Relaxed surfaces of Y12Ru3Fe2Pb (Immm)

Miller indices refer to the conventional cell with roughly a = 9.5 Å, b = 9.8 Å, c = 10.0 Å. A slab's termination, or an adsorbate's site, needn't be the most stable one. Unless it was free, the lattice is the bulk crystal's, which may come from another functional.

A (100) slab (6 Fe, 3 Pb, 9 Ru and 36 Y atoms, net moment 9.5 μB), relaxed in r2SCAN:
54
Lattice="9.7023 0 0 0 10.0955 0 0 0 29.0739" pbc="T T F"
Y 2.939 0 8.096
Y 6.763 0 8.096
Y 4.851 3.32 8.096
Y 4.851 6.775 8.096
Fe 4.851 1.12 9.666
Y 1.759 2.996 9.725
Y 7.943 2.996 9.725
Y 1.759 7.099 9.725
Y 7.943 7.099 9.725
Fe 4.851 8.975 9.666
Pb 0 0 9.759
Ru 3.468 5.048 9.935
Ru 6.234 5.048 9.935
Ru 0 5.048 10.559
Y 4.851 3.197 11.585
Y 4.851 6.899 11.585
Y 3.081 0 11.86
Y 6.622 0 11.86
Y 1.901 5.048 12.568
Y 7.801 5.048 12.568
Y 0 1.797 12.737
Y 0 8.299 12.737
Ru 1.48 0 14.537
Ru 4.851 0 14.537
Ru 8.222 0 14.537
Y 3.041 2.186 14.537
Y 6.661 2.186 14.537
Fe 0 3.976 14.537
Pb 4.851 5.048 14.537
Fe 0 6.12 14.537
Y 3.041 7.91 14.537
Y 6.661 7.91 14.537
Y 0 1.797 16.337
Y 0 8.299 16.337
Y 1.901 5.048 16.506
Y 7.801 5.048 16.506
Y 3.081 0 17.213
Y 6.622 0 17.213
Y 4.851 3.197 17.489
Y 4.851 6.899 17.489
Ru 0 5.048 18.515
Ru 3.468 5.048 19.139
Ru 6.234 5.048 19.139
Pb 0 0 19.315
Y 1.759 2.996 19.349
Y 7.943 2.996 19.349
Y 1.759 7.099 19.349
Y 7.943 7.099 19.349
Fe 4.851 1.12 19.408
Fe 4.851 8.975 19.408
Y 2.939 0 20.978
Y 6.763 0 20.978
Y 4.851 3.32 20.978
Y 4.851 6.775 20.978

A (001) slab (6 Fe, 3 Pb, 9 Ru and 36 Y atoms, net moment 9.5 μB), relaxed in r2SCAN:
54
Lattice="9.423 0 0 0 9.7023 0 0 0 30.0284" pbc="T T F"
Y 0 3.156 7.824
Y 0 6.547 7.824
Y 1.821 0 8.376
Y 7.602 0 8.376
Fe 4.711 4.851 8.703
Ru 0 1.543 9.813
Ru 0 8.159 9.813
Pb 4.711 0 9.904
Y 2.675 3.098 10.041
Y 6.748 3.098 10.041
Ru 0 4.851 9.971
Y 2.675 6.605 10.041
Y 6.748 6.605 10.041
Fe 4.711 4.851 10.923
Y 1.745 0 11.804
Y 7.678 0 11.804
Y 0 3.002 12.213
Y 0 6.7 12.213
Y 4.711 1.808 12.759
Y 4.711 7.894 12.759
Y 2.971 4.851 13.262
Y 6.452 4.851 13.262
Fe 0 0 13.943
Ru 4.711 0 15.014
Y 2.124 1.737 15.014
Y 7.299 1.737 15.014
Ru 4.711 3.308 15.014
Pb 0 4.851 15.014
Ru 4.711 6.395 15.014
Y 2.124 7.965 15.014
Y 7.299 7.965 15.014
Fe 0 0 16.086
Y 2.971 4.851 16.767
Y 6.452 4.851 16.767
Y 4.711 1.808 17.269
Y 4.711 7.894 17.269
Y 0 3.002 17.815
Y 0 6.7 17.815
Y 1.745 0 18.224
Y 7.678 0 18.224
Fe 4.711 4.851 19.105
Y 2.675 3.098 19.988
Y 6.748 3.098 19.988
Y 2.675 6.605 19.988
Y 6.748 6.605 19.988
Pb 4.711 0 20.124
Ru 0 4.851 20.057
Ru 0 1.543 20.215
Ru 0 8.159 20.215
Fe 4.711 4.851 21.325
Y 1.821 0 21.652
Y 7.602 0 21.652
Y 0 3.156 22.204
Y 0 6.547 22.204

A (110) slab (8 Fe, 4 Pb, 12 Ru and 48 Y atoms, net moment 10.7 μB), relaxed in r2SCAN:
72
Lattice="10.0955 0 0 0 13.525 0 0 0 28.8193" pbc="T T F"
Pb 5.048 3.712 7.956
Y 0 0.922 8.155
Y 5.048 7.024 8.342
Ru 0 3.402 8.421
Y 2.245 4.796 8.935
Y 7.85 4.796 8.935
Y 2.866 11.662 8.946
Y 7.229 11.662 8.946
Y 3.327 1.561 9.751
Y 6.769 1.561 9.751
Y 1.707 8.181 9.809
Y 8.389 8.181 9.809
Ru 0 5.882 10.067
Ru 5.048 12.509 10.121
Fe 1.096 0.021 10.637
Fe 8.999 0.021 10.637
Fe 3.947 6.944 10.837
Fe 6.149 6.944 10.837
Y 5.048 9.662 10.906
Y 0 2.836 10.963
Y 0 10.964 11.33
Y 5.048 4.258 11.361
Ru 5.048 1.29 12.106
Ru 0 8.123 12.09
Y 1.761 5.752 12.274
Y 8.334 5.752 12.274
Y 3.271 12.552 12.288
Y 6.824 12.552 12.288
Y 2.831 2.385 13.187
Y 7.265 2.385 13.187
Y 2.249 9.136 13.193
Y 7.847 9.136 13.193
Y 0 13.462 13.637
Y 5.048 6.738 13.712
Pb 0 3.685 14.412
Ru 5.048 3.657 14.445
Pb 5.048 10.432 14.407
Ru 0 10.461 14.374
Y 0 7.379 15.107
Y 5.048 0.655 15.183
Y 2.799 4.981 15.626
Y 7.297 4.981 15.626
Y 2.217 11.733 15.633
Y 7.879 11.733 15.633
Y 1.777 1.565 16.532
Y 8.319 1.565 16.532
Y 3.286 8.366 16.546
Y 6.809 8.366 16.546
Ru 5.048 5.995 16.729
Ru 0 12.827 16.713
Y 5.048 3.154 17.489
Y 0 9.859 17.458
Y 0 4.456 17.913
Y 5.048 11.281 17.857
Fe 1.101 7.174 17.982
Fe 8.995 7.174 17.982
Fe 3.952 0.572 18.182
Fe 6.144 0.572 18.182
Ru 0 1.608 18.699
Ru 5.048 8.236 18.752
Y 3.341 5.936 19.01
Y 6.755 5.936 19.01
Y 1.721 12.557 19.068
Y 8.375 12.557 19.068
Y 2.181 2.456 19.873
Y 7.914 2.456 19.873
Y 2.802 9.321 19.884
Y 7.293 9.321 19.884
Ru 5.048 10.716 20.399
Y 0 7.094 20.478
Y 5.048 13.196 20.664
Pb 0 10.405 20.864

A (101) slab (8 Fe, 4 Pb, 12 Ru and 48 Y atoms, net moment 10.5 μB), relaxed in r2SCAN:
72
Lattice="8.4387 0 0 2.7164 15.8777 0 0 0 29.0771" pbc="T T F"
Pb 8.407 5.982 7.89
Fe 4.83 2.563 8.377
Fe 1.887 10.564 8.417
Y 2.425 4.229 8.679
Y 7.923 12.224 8.714
Y 7.692 2.76 9.323
Y 5.607 5.783 9.416
Y 2.692 7.743 9.373
Y 7.623 8.679 9.418
Y 4.662 10.493 9.442
Y 8.506 15.848 9.391
Y 2.114 0.751 9.457
Y 2.706 13.61 9.475
Ru 8.111 0.241 11.032
Ru 1.544 2.903 11.016
Ru 3.336 5.515 11.027
Ru 7.018 10.933 10.969
Ru 8.863 13.497 10.957
Y 4.467 2.835 11.134
Y 8.81 5.671 11.081
Ru 5.177 8.212 11.067
Y 5.909 13.636 11.106
Y 9.956 10.747 11.157
Y 7.77 2.706 12.701
Y 2.774 7.662 12.732
Y 4.871 10.682 12.749
Y 8.366 15.602 12.717
Y 2.045 0.654 12.928
Y 5.655 5.804 12.915
Y 7.608 8.614 12.922
Y 2.766 13.725 12.945
Y 2.342 4.279 13.514
Y 7.891 12.238 13.516
Fe 8.48 5.911 13.835
Fe 5.598 13.84 13.824
Pb 5.066 2.398 14.54
Pb 2.133 10.33 14.537
Fe 7.158 6.817 15.242
Fe 4.318 14.765 15.253
Y 7.748 0.49 15.561
Y 4.858 8.449 15.563
Y 5.155 12.074 16.149
Y 7.151 14.881 16.132
Y 8.031 4.114 16.155
Y 1.544 6.924 16.162
Y 2.329 2.046 16.328
Y 4.426 5.066 16.345
Y 7.869 10.022 16.376
Y 9.988 13.003 16.36
Y 5.682 1.981 17.92
Y 2.733 9.893 17.943
Ru 2.023 4.516 18.01
Y 6.828 7.057 17.996
Ru 3.864 7.213 18.05
Ru 7.527 12.487 18.045
Y 4.007 14.97 17.971
Ru 8.62 1.795 18.108
Ru 5.656 9.825 18.061
Ru 9.491 15.108 18.12
Y 2.538 2.235 19.635
Y 5.085 11.977 19.62
Y 7.21 14.995 19.602
Y 8.015 4.049 19.659
Y 4.508 4.985 19.705
Y 1.593 6.944 19.661
Y 9.849 12.758 19.686
Y 7.947 9.968 19.754
Y 7.715 0.504 20.363
Y 4.775 8.499 20.398
Fe 5.312 2.164 20.66
Fe 2.37 10.165 20.7
Pb 7.232 6.746 21.187
